Relaxed surfaces of TaAl5 (P4/nmm)

Miller indices refer to the conventional cell with roughly a = 3.9 Å, c = 12.6 Å. A slab's termination, or an adsorbate's site, needn't be the most stable one. Unless it was free, the lattice is the bulk crystal's, which may come from another functional.

A (001) slab (10 Al and 2 Ta atoms), relaxed in r2SCAN+rVV10 with the first 4 atoms held:
12
Lattice="3.8506 0 0 0 3.8506 0 0 0 25.6197" pbc="T T F"
Ta 0.963 0.963 11.804
Al 2.888 2.888 11.786
Al 2.888 0.963 13.937
Al 0.963 2.888 13.937
Al 0.963 0.963 7.578
Al 2.888 2.888 7.649
Al 2.888 0.963 9.706
Al 0.963 2.888 9.706
Al 0.963 0.963 16.073
Ta 2.888 2.888 16.075
Al 2.888 0.963 18.156
Al 0.963 2.888 18.156

A (001) slab (20 Al and 4 Ta atoms), relaxed in r2SCAN+rVV10 with the first 12 atoms held:
24
Lattice="3.8506 0 0 0 7.7012 0 0 0 27.6719" pbc="T T F"
Al 2.888 0.963 11.786
Ta 0.963 2.888 11.804
Al 2.888 4.813 11.786
Ta 0.963 6.739 11.804
Al 0.963 0.963 13.937
Al 2.888 2.888 13.937
Al 0.963 4.813 13.937
Al 2.888 6.739 13.937
Ta 2.888 0.963 16.069
Al 0.963 2.888 16.087
Ta 2.888 4.813 16.069
Al 0.963 6.739 16.087
Al 0.963 2.888 7.499
Al 2.888 0.946 7.654
Al 2.888 4.829 7.654
Al 0.963 0.977 9.712
Al 2.888 2.888 9.718
Al 0.963 4.799 9.712
Al 2.888 6.739 9.653
Al 2.888 2.888 18.084
Al 0.963 0.958 18.224
Al 0.963 4.818 18.224
Al 2.888 6.739 18.152
Al 0.963 6.739 20.045

A (113) slab (50 Al and 10 Ta atoms), relaxed in r2SCAN+rVV10:
60
Lattice="5.4456 0 0 2.7228 15.1606 0 0 0 24.1837" pbc="T T F"
Al 5.446 8.396 7.286
Al 5.446 13.299 7.328
Al 5.446 3.377 7.43
Al 1.352 5.917 7.378
Al 4.094 5.917 7.378
Al 4.031 10.848 7.521
Al 6.86 10.848 7.521
Al 1.32 0.656 7.562
Al 4.125 0.656 7.562
Al 2.723 3.248 7.552
Ta 2.723 8.295 7.627
Ta 2.723 13.326 7.71
Al 1.364 4.341 9.748
Al 4.081 4.341 9.748
Al 2.723 1.635 9.791
Al 5.446 1.854 9.788
Al 2.723 6.786 9.764
Ta 5.446 6.814 9.764
Al 4.081 9.319 9.81
Al 6.81 9.319 9.81
Al 4.093 14.306 9.836
Al 6.799 14.306 9.836
Al 2.723 11.797 9.878
Ta 5.446 11.838 9.878
Al 5.446 0.175 12.025
Al 1.362 2.815 12.037
Al 4.083 2.815 12.037
Ta 2.723 5.302 12.009
Al 5.446 5.334 12.055
Al 4.087 7.826 12.092
Al 6.805 7.826 12.092
Al 5.446 10.317 12.129
Al 4.083 12.836 12.147
Al 6.808 12.836 12.147
Al 2.723 0.316 12.158
Ta 2.723 10.349 12.175
Al 1.353 1.345 14.348
Al 4.093 1.345 14.348
Ta 5.446 3.813 14.306
Al 2.723 3.854 14.306
Al 1.365 6.332 14.374
Al 4.081 6.332 14.374
Ta 5.446 8.837 14.42
Al 2.723 8.865 14.42
Al 4.081 11.311 14.436
Al 6.81 11.311 14.436
Al 5.446 13.797 14.396
Al 2.723 14.016 14.393
Ta 2.723 2.325 16.474
Ta 2.723 7.356 16.556
Al 2.723 12.403 16.632
Al 4.125 14.995 16.621
Al 6.766 14.995 16.621
Al 1.415 4.803 16.663
Al 4.031 4.803 16.663
Al 4.094 9.734 16.805
Al 6.798 9.734 16.805
Al 5.446 12.274 16.753
Al 5.446 2.352 16.855
Al 5.446 7.255 16.897

A (001) slab (30 Al and 6 Ta atoms), relaxed in r2SCAN+rVV10:
36
Lattice="3.8506 0 0 0 11.5518 0 0 0 27.8733" pbc="T T F"
Al 0.963 2.888 7.566
Al 2.888 0.952 7.727
Al 2.888 4.824 7.727
Al 2.888 6.745 9.601
Al 2.888 10.583 9.601
Al 0.963 8.664 9.723
Al 0.963 1.003 9.752
Al 2.888 2.888 9.772
Al 0.963 4.773 9.752
Al 2.888 0.963 11.802
Al 2.888 4.813 11.802
Ta 0.963 6.739 11.758
Al 2.888 8.664 11.76
Ta 0.963 10.589 11.758
Ta 0.963 2.888 11.901
Al 2.888 6.74 13.917
Al 0.963 8.664 13.901
Al 2.888 10.587 13.917
Al 0.963 0.964 13.956
Al 2.888 2.888 13.972
Al 0.963 4.811 13.956
Ta 2.888 8.664 15.972
Ta 2.888 0.963 16.116
Al 0.963 2.888 16.113
Ta 2.888 4.813 16.116
Al 0.963 6.739 16.071
Al 0.963 10.589 16.071
Al 2.888 6.779 18.122
Al 0.963 8.664 18.101
Al 2.888 10.549 18.122
Al 2.888 2.888 18.15
Al 0.963 0.969 18.272
Al 0.963 4.807 18.272
Al 0.963 6.728 20.146
Al 0.963 10.599 20.146
Al 2.888 8.664 20.307
